Relaxed structures from a DFT study of N on O's site in amorphous In-Ga-Zn oxide (In:Ga:Zn = 2:3:1)

They can include metastable forms and reference structures, such as a clean host or a free molecule. Learned potentials proposed many of the starting structures, and made any amorphous part.

A periodic cell (Ga36In24NO101Zn12, net moment 1 μB), relaxed in HSE06:
174
Lattice="12.9499 0 0 0 12.9499 0 0 0 12.9499" pbc="T T T"
In 11.574 3.028 0.164
O 8.11 6.487 0.228
O 0.32 6.661 0.205
O 4.655 0.746 0.301
Zn 10.294 10.52 0.315
Ga 12.812 12.69 0.301
O 0.24 1.613 0.352
O 6.45 8.91 0.503
Zn 9.895 5.981 0.615
O 6.718 11.526 0.857
O 1.615 12.055 0.948
In 6.658 5.3 1.231
O 2.482 2.513 1.382
O 3.071 5.561 1.472
In 12.512 8.311 1.532
O 10.165 2.183 1.605
O 5.427 3.62 1.629
In 3.103 0.447 1.657
Ga 8.374 2.574 1.734
O 12.629 4.049 1.667
O 1.856 8.481 1.771
O 9.398 12.492 1.831
In 1.073 5.538 1.941
O 10.6 7.149 1.931
Ga 7.613 12.628 1.949
In 3.91 7.701 2.072
Ga 6.649 9.889 2.057
O 10.021 9.898 2.117
O 12.173 12.598 2.09
O 8.263 4.343 2.271
O 7.198 1.336 2.505
O 5.694 6.586 2.517
Ga 10.76 0.752 2.642
In 0.66 2.371 2.558
In 3.693 3.92 2.692
O 4.943 9.55 2.688
O 4.493 12.501 2.941
O 7.779 8.524 3.021
Ga 9.629 8.384 3.059
O 0.174 6.904 3.154
O 12.823 9.649 3.22
In 0.691 11.699 3.167
O 1.742 0.661 3.344
O 7.503 11.263 3.335
Ga 9.498 11.255 3.295
Zn 11.448 6.097 3.514
Zn 5.684 0.914 3.707
O 11.998 1.843 3.684
O 1.631 4.046 3.659
Ga 1.563 8.709 3.731
Ga 4.09 10.854 3.659
Ga 6.78 7.202 3.834
O 3.126 7.732 4.03
O 2.29 10.587 3.997
O 4.316 2.229 4.074
Ga 8.478 4.34 4.121
O 10.142 12.789 4.191
O 9.213 2.57 4.463
O 4.365 4.853 4.527
O 10.635 7.656 4.532
O 10.307 4.956 4.555
O 8.082 6.125 4.6
O 9.888 10.076 4.676
Zn 2.7 1.393 4.856
O 6.979 3.51 4.993
In 11.169 3.054 5.085
In 11.882 9.406 5.141
Ga 5.177 3.41 5.247
Zn 6.83 11.603 5.205
O 5.835 7.663 5.318
O 4.958 10.998 5.266
O 12.637 11.686 5.268
O 6.694 0.62 5.486
Ga 1.392 4.353 5.512
In 3.954 6.586 5.525
O 0.836 8.7 5.57
Ga 7.916 2.009 5.655
Ga 9.61 6.564 5.679
Ga 11.097 12.761 5.73
O 12.541 4.343 6.039
O 1.94 6.015 6.067
O 2.305 2.91 6.159
O 2.543 0.293 6.425
O 11.288 1.48 6.484
Ga 9.436 10.049 6.475
O 7.583 10.308 6.492
In 1.372 11.572 6.498
O 8.79 8.084 6.573
Ga 6.914 8.358 6.629
Ga 1.097 7.453 6.878
Ga 4.354 10.594 6.915
O 5.185 2.812 6.979
O 10.019 11.885 6.964
O 11.151 9.573 7.13
O 8.578 2.447 7.331
O 10.008 5.86 7.369
O 2.661 10.253 7.377
O 4.39 5.945 7.505
O 5.439 9.204 7.541
Zn 5.426 0.876 7.567
Ga 2.374 1.79 7.622
O 12.384 7.021 7.61
Ga 12.073 5.142 7.68
O 5.242 11.867 7.956
Ga 4.886 4.248 8.152
O 7.012 7.259 8.191
Zn 6.73 10.636 8.246
In 10.399 1.916 8.318
O 2.22 7.703 8.331
O 0.431 11.75 8.318
Ga 8.842 6.976 8.418
In 11.419 11.258 8.443
O 0.736 4.865 8.624
O 0.873 1.73 8.689
O 7.004 0.872 8.821
O 3.716 1.119 8.784
Ga 7.449 2.669 8.846
O 11.332 3.757 8.843
In 5.025 7.637 8.89
O 3.315 3.73 8.993
O 6.523 4.236 8.961
In 2.527 5.744 9.095
Ga 11.746 7.828 9.173
O 9.907 8.313 9.289
O 11.086 0.301 9.362
In 2.154 9.561 9.443
Zn 0.327 3.291 9.64
O 12.807 9.246 9.623
O 8.042 10.878 9.559
Zn 4.303 12.3 9.669
In 1.159 0.049 9.883
O 8.905 2.922 9.979
O 8.655 5.937 9.983
O 4.129 9.087 10.027
O 4.543 6.015 10.128
Ga 7.381 12.581 10.137
O 2.648 11.552 10.181
Ga 3.676 2.384 10.303
Ga 9.315 9.752 10.343
In 10.235 4.737 10.356
O 11.801 6.326 10.382
O 10.815 10.838 10.421
In 6.682 5.692 10.55
O 5.428 2.239 10.734
O 5.809 12.09 10.912
O 6.587 7.83 10.999
O 2.206 1.462 11.131
O 1.958 6.241 11.089
Ga 10.614 12.866 11.102
O 8.705 0.201 11.227
Ga 12.66 10.097 11.32
Ga 0.232 5.752 11.514
O 0.294 11.932 11.482
O 10.739 1.843 11.616
Ga 8.915 2.021 11.601
O 0.326 3.84 11.613
O 1.533 9.461 11.574
In 4.971 9.037 11.902
O 3.317 3.579 11.975
O 9.042 9.344 12.086
In 3.754 5.598 12.154
Zn 2.325 11.151 12.229
O 5.838 4.967 12.29
O 10.406 4.605 12.399
Ga 7.738 8.11 12.447
Ga 1.735 2.64 12.49
In 5.416 2.699 12.707
Zn 1.882 7.963 12.694
O 4.143 10.75 12.748
Ga 5.354 12.101 12.704
O 11.05 12.229 12.725
N 7.67 2.535 12.894
O 3.841 7.587 12.887
O 11.947 9.46 12.874

A periodic cell (Ga36In24NO101Zn12, charge -1), relaxed in r2SCAN:
174
Lattice="12.9499 0 0 0 12.9499 0 0 0 12.9499" pbc="T T T"
O 4.577 0.766 0.193
N 7.636 1.893 0.208
In 11.565 3.022 0.179
O 0.31 6.652 0.207
O 0.254 1.611 0.331
O 8.143 6.544 0.3
Zn 10.274 10.594 0.333
Ga 12.816 12.695 0.282
O 6.475 9.047 0.533
Zn 9.939 6.039 0.656
O 6.707 11.689 0.863
O 1.599 12.039 0.947
In 6.673 5.332 1.224
Ga 7.695 0.2 1.285
O 2.473 2.533 1.364
O 3.09 5.535 1.424
In 12.519 8.331 1.488
In 3.091 0.462 1.638
O 5.486 3.606 1.616
O 10.173 2.27 1.685
O 12.619 4.059 1.683
O 1.86 8.499 1.737
O 9.349 12.544 1.743
Ga 8.344 2.617 1.849
In 1.089 5.534 1.949
O 10.633 7.231 1.952
In 3.933 7.76 2.047
O 9.925 9.986 2.1
Ga 6.654 10.052 2.098
O 12.155 12.622 2.067
O 8.259 4.389 2.322
O 5.673 6.585 2.523
Ga 10.721 0.749 2.617
In 0.641 2.368 2.569
In 3.716 3.888 2.652
O 4.929 9.589 2.675
O 7.361 1.3 2.782
O 4.455 12.503 2.923
O 7.787 8.508 3.01
Ga 9.63 8.489 3.104
In 0.67 11.702 3.142
O 0.221 6.935 3.172
O 12.805 9.655 3.193
Ga 9.267 11.35 3.241
O 1.735 0.664 3.343
O 7.402 11.21 3.416
Zn 11.473 6.15 3.514
Zn 5.758 0.815 3.676
O 11.991 1.803 3.719
O 1.624 4.053 3.651
Ga 1.514 8.659 3.721
Ga 4.047 10.863 3.655
Ga 6.799 7.207 3.819
O 4.34 2.166 4.014
O 3.115 7.737 4.003
O 2.249 10.597 4.044
Ga 8.454 4.351 4.19
O 10.063 12.814 4.152
O 4.336 4.816 4.497
O 10.333 4.993 4.527
O 9.192 2.631 4.637
O 10.656 7.689 4.55
O 9.83 10.108 4.63
O 8.071 6.127 4.656
Zn 2.738 1.359 4.848
In 11.182 3.072 5.092
O 6.94 3.534 5.062
In 11.858 9.468 5.123
Ga 5.136 3.356 5.217
Zn 6.797 11.589 5.22
O 12.596 11.706 5.245
O 5.827 7.641 5.301
O 4.909 11.029 5.264
Ga 1.385 4.346 5.509
In 3.947 6.57 5.482
O 6.642 0.614 5.638
O 0.808 8.697 5.566
Ga 9.644 6.564 5.674
Ga 11.038 12.787 5.681
Ga 7.858 2.052 5.802
O 2.318 2.901 6.128
O 12.541 4.346 6.067
O 1.929 6.015 6.053
O 2.61 0.288 6.441
Ga 9.398 10.069 6.444
In 1.383 11.583 6.439
O 11.247 1.478 6.491
O 7.543 10.263 6.505
O 8.791 8.044 6.603
Ga 6.905 8.312 6.63
O 5.083 2.751 6.949
Ga 1.093 7.453 6.878
Ga 4.312 10.566 6.894
O 9.967 11.912 6.941
O 11.111 9.589 7.106
Zn 5.521 0.774 7.446
O 10.045 5.83 7.366
O 2.62 10.212 7.352
O 8.424 2.455 7.523
O 4.367 5.921 7.468
O 5.379 9.148 7.486
Ga 2.478 1.829 7.634
O 12.393 7.017 7.628
Ga 12.006 5.133 7.705
O 5.227 11.795 7.955
Ga 4.879 4.228 8.078
O 6.991 7.265 8.238
In 10.265 1.877 8.296
O 2.253 7.669 8.332
Zn 6.673 10.528 8.27
O 0.451 11.719 8.289
Ga 8.852 6.972 8.411
In 11.416 11.274 8.393
O 0.929 1.735 8.65
O 0.681 4.831 8.644
O 6.979 0.75 8.846
O 3.798 1.101 8.809
In 4.914 7.612 8.831
O 11.262 3.696 8.88
O 6.499 4.275 8.899
O 3.314 3.686 8.958
In 2.489 5.688 9.113
Ga 7.171 2.575 9.201
Ga 11.761 7.783 9.211
O 11.154 0.332 9.332
O 9.936 8.292 9.289
In 2.136 9.563 9.428
O 8.03 10.765 9.534
Zn 0.265 3.233 9.622
O 12.817 9.224 9.609
Zn 4.314 12.274 9.643
In 1.178 0.05 9.841
O 8.671 5.946 9.977
O 4.136 9.111 10.008
O 4.511 6.016 10.135
Ga 7.392 12.453 10.128
O 2.658 11.541 10.174
Ga 3.757 2.372 10.297
O 8.665 2.949 10.257
Ga 9.345 9.718 10.346
In 10.149 4.633 10.418
O 11.782 6.281 10.396
O 10.835 10.838 10.388
In 6.677 5.733 10.489
O 5.605 2.332 10.627
O 5.796 12.018 10.911
O 2.262 1.433 11.114
O 1.953 6.2 11.119
O 6.611 7.837 11.07
Ga 10.654 12.858 11.05
O 8.761 0.076 11.153
Ga 12.65 10.103 11.298
Ga 0.209 5.714 11.525
O 0.311 11.934 11.456
O 10.69 1.855 11.626
O 0.343 3.801 11.606
O 1.526 9.445 11.572
Ga 8.845 1.872 11.761
O 3.417 3.512 11.935
In 5 9.061 11.887
O 9.074 9.37 12.102
In 3.795 5.558 12.169
Zn 2.308 11.146 12.215
O 5.917 4.914 12.258
Ga 1.77 2.62 12.458
O 10.439 4.653 12.458
Ga 7.753 8.166 12.521
In 5.59 2.633 12.702
Zn 1.903 7.929 12.66
Ga 5.308 12.092 12.697
O 11.062 12.263 12.697
O 4.106 10.734 12.781
O 3.873 7.581 12.864
O 11.926 9.512 12.864

A periodic cell (Ga36In24NO101Zn12, charge -1), relaxed in HSE06:
174
Lattice="12.9499 0 0 0 12.9499 0 0 0 12.9499" pbc="T T T"
O 4.579 0.751 0.21
N 7.626 1.892 0.223
In 11.563 3.023 0.18
O 0.317 6.643 0.205
O 0.248 1.609 0.319
O 8.134 6.532 0.297
Zn 10.298 10.547 0.307
Ga 12.823 12.694 0.281
O 6.493 9.061 0.513
Zn 9.941 6.065 0.626
O 6.704 11.695 0.871
O 1.61 12.048 0.943
In 6.666 5.32 1.229
Ga 7.69 0.201 1.294
O 2.471 2.515 1.368
O 3.08 5.522 1.432
In 12.54 8.318 1.495
In 3.089 0.457 1.646
O 5.462 3.61 1.606
O 10.17 2.28 1.684
O 12.651 4.041 1.656
O 1.865 8.478 1.739
O 9.351 12.57 1.745
Ga 8.342 2.61 1.857
In 1.089 5.528 1.945
O 10.636 7.25 1.939
In 3.935 7.748 2.057
Ga 6.663 10.044 2.092
O 9.905 9.997 2.082
O 12.171 12.628 2.066
O 8.228 4.372 2.338
O 5.687 6.591 2.513
Ga 10.731 0.755 2.604
In 0.647 2.365 2.563
In 3.707 3.885 2.654
O 4.937 9.584 2.66
O 7.356 1.3 2.786
O 4.446 12.508 2.933
O 7.793 8.504 3.009
Ga 9.635 8.506 3.096
In 0.674 11.701 3.147
O 0.213 6.918 3.151
O 12.807 9.653 3.191
Ga 9.274 11.361 3.224
O 1.729 0.663 3.345
O 7.414 11.202 3.412
Zn 11.454 6.165 3.503
Ga 4.057 10.857 3.642
Zn 5.749 0.831 3.68
O 11.988 1.829 3.698
O 1.62 4.04 3.655
Ga 1.536 8.678 3.716
Ga 6.805 7.207 3.816
O 4.333 2.177 4.027
O 3.123 7.73 4.003
O 2.259 10.573 3.978
O 10.091 12.809 4.137
Ga 8.45 4.349 4.199
O 4.336 4.817 4.491
O 10.331 4.993 4.521
O 10.647 7.696 4.543
O 9.853 10.112 4.61
O 9.19 2.643 4.672
O 8.07 6.123 4.656
Zn 2.721 1.372 4.854
In 11.182 3.076 5.078
O 6.939 3.534 5.076
In 11.871 9.461 5.118
Ga 5.136 3.366 5.222
Zn 6.788 11.586 5.212
O 5.833 7.634 5.298
O 4.899 11.014 5.262
O 12.621 11.708 5.255
Ga 1.379 4.344 5.51
In 3.952 6.562 5.478
O 6.643 0.622 5.648
O 0.806 8.675 5.55
Ga 9.637 6.57 5.666
Ga 11.048 12.781 5.668
Ga 7.852 2.062 5.824
O 2.3 2.902 6.144
O 12.535 4.337 6.069
O 1.935 6.009 6.05
Ga 9.406 10.06 6.416
O 2.586 0.3 6.45
O 11.256 1.476 6.471
O 7.551 10.264 6.498
In 1.354 11.622 6.504
O 8.79 8.056 6.585
Ga 6.906 8.322 6.62
Ga 1.09 7.442 6.87
Ga 4.303 10.563 6.896
O 9.973 11.91 6.919
O 5.077 2.776 6.953
O 11.119 9.612 7.089
O 10.039 5.843 7.357
O 2.605 10.237 7.36
Zn 5.52 0.788 7.454
O 8.432 2.441 7.547
O 4.377 5.937 7.465
O 5.376 9.15 7.485
Ga 2.465 1.831 7.644
O 12.393 7.014 7.629
Ga 12.009 5.135 7.703
O 5.219 11.798 7.947
Ga 4.873 4.244 8.088
O 7.005 7.287 8.226
In 10.288 1.885 8.265
O 2.233 7.665 8.331
Zn 6.677 10.543 8.251
O 0.406 11.756 8.318
Ga 8.855 6.973 8.405
In 11.385 11.293 8.392
O 0.683 4.837 8.641
O 0.935 1.726 8.682
O 3.793 1.121 8.812
In 4.949 7.603 8.834
O 6.964 0.768 8.87
O 11.247 3.704 8.881
O 6.488 4.274 8.916
O 3.314 3.709 8.974
In 2.485 5.701 9.122
Ga 7.176 2.585 9.224
Ga 11.77 7.78 9.215
O 11.087 0.337 9.332
O 9.943 8.288 9.278
In 2.157 9.541 9.438
O 8.017 10.769 9.543
Zn 0.266 3.244 9.621
O 12.831 9.21 9.624
Zn 4.316 12.288 9.64
In 1.198 0.043 9.865
O 8.661 5.943 9.968
O 4.142 9.075 10.014
O 4.517 6.018 10.133
Ga 7.388 12.459 10.135
O 2.661 11.527 10.155
Ga 3.752 2.39 10.306
O 8.636 2.986 10.309
Ga 9.345 9.716 10.328
In 10.139 4.642 10.417
O 11.79 6.278 10.392
O 10.829 10.835 10.372
In 6.677 5.714 10.508
O 5.59 2.347 10.652
O 5.793 12.04 10.915
O 2.273 1.43 11.123
O 1.955 6.189 11.123
O 6.602 7.815 11.075
Ga 10.632 12.867 11.062
O 8.745 0.084 11.167
Ga 12.671 10.096 11.297
Ga 0.208 5.706 11.528
O 0.327 11.922 11.462
O 0.347 3.797 11.601
O 1.544 9.435 11.57
O 10.672 1.845 11.652
Ga 8.832 1.876 11.777
O 3.398 3.52 11.942
In 4.996 9.032 11.894
O 9.085 9.333 12.075
In 3.798 5.548 12.166
Zn 2.317 11.134 12.22
O 5.91 4.917 12.269
O 10.478 4.671 12.443
Ga 1.766 2.616 12.462
Ga 7.751 8.154 12.511
In 5.588 2.613 12.718
Zn 1.909 7.913 12.66
Ga 5.312 12.084 12.698
O 11.079 12.233 12.683
O 4.122 10.72 12.755
O 3.881 7.56 12.879
O 11.955 9.484 12.858
